Relaxed surfaces of Zr2Ru (P4/mmm)

Miller indices refer to the conventional cell with roughly a = 3.3 Å, c = 10.7 Å. A slab's termination, or an adsorbate's site, needn't be the most stable one. Unless it was free, the lattice is the bulk crystal's, which may come from another functional.

A (001) slab (2 Ru and 4 Zr atoms), relaxed in r2SCAN with the first 2 atoms held:
6
Lattice="3.2725 0 0 0 3.2725 0 0 0 23.6067" pbc="T T F"
Ru 1.636 1.636 11.241
Zr 0 0 12.863
Zr 1.636 1.636 7.58
Zr 0 0 9.605
Ru 1.636 1.636 14.553
Zr 0 0 16.061

A (110) slab (10 Ru and 20 Zr atoms), relaxed in r2SCAN:
30
Lattice="4.628 0 0 0 10.7264 0 0 0 24.256" pbc="T T F"
Zr 0 0 7.466
Zr 0 3.111 7.498
Zr 0 7.616 7.498
Zr 2.314 5.363 7.592
Ru 2.314 1.648 7.7
Ru 2.314 9.079 7.7
Zr 0 5.363 9.704
Zr 2.314 0 9.819
Ru 0 1.632 9.809
Zr 2.314 3.252 9.787
Zr 2.314 7.474 9.787
Ru 0 9.094 9.809
Zr 0 0 12.128
Ru 2.314 1.639 12.128
Zr 0 3.264 12.128
Zr 2.314 5.363 12.128
Zr 0 7.463 12.128
Ru 2.314 9.088 12.128
Zr 2.314 0 14.437
Ru 0 1.632 14.447
Ru 0 9.094 14.447
Zr 2.314 3.252 14.469
Zr 2.314 7.474 14.469
Zr 0 5.363 14.552
Ru 2.314 1.648 16.556
Ru 2.314 9.079 16.556
Zr 2.314 5.363 16.664
Zr 0 0 16.79
Zr 0 3.111 16.758
Zr 0 7.616 16.758

A (103) slab (10 Ru and 20 Zr atoms), relaxed in r2SCAN:
30
Lattice="3.2725 0 0 0 14.5409 0 0 0 25.1044" pbc="T T F"
Zr 0 1.989 7.288
Zr 1.636 5.23 7.717
Zr 0 12.328 7.785
Ru 1.636 0.06 7.913
Zr 0 7.994 7.911
Ru 1.636 10.173 8.151
Zr 1.636 2.917 9.786
Zr 0 0.204 10.008
Zr 0 5.626 10.25
Ru 1.636 7.885 10.23
Ru 1.636 12.482 10.203
Zr 0 10.212 10.274
Ru 1.636 5.593 12.538
Zr 0 12.537 12.536
Zr 1.636 0.642 12.552
Zr 0 3.288 12.569
Zr 0 7.913 12.552
Ru 1.636 10.232 12.566
Zr 0 5.614 14.83
Ru 1.636 3.343 14.901
Ru 1.636 7.94 14.875
Zr 0 10.199 14.855
Zr 0 1.08 15.096
Zr 1.636 12.908 15.318
Ru 1.636 5.653 16.953
Ru 1.636 1.224 17.191
Zr 0 7.831 17.193
Zr 0 3.497 17.319
Zr 1.636 10.595 17.387
Zr 0 13.836 17.817
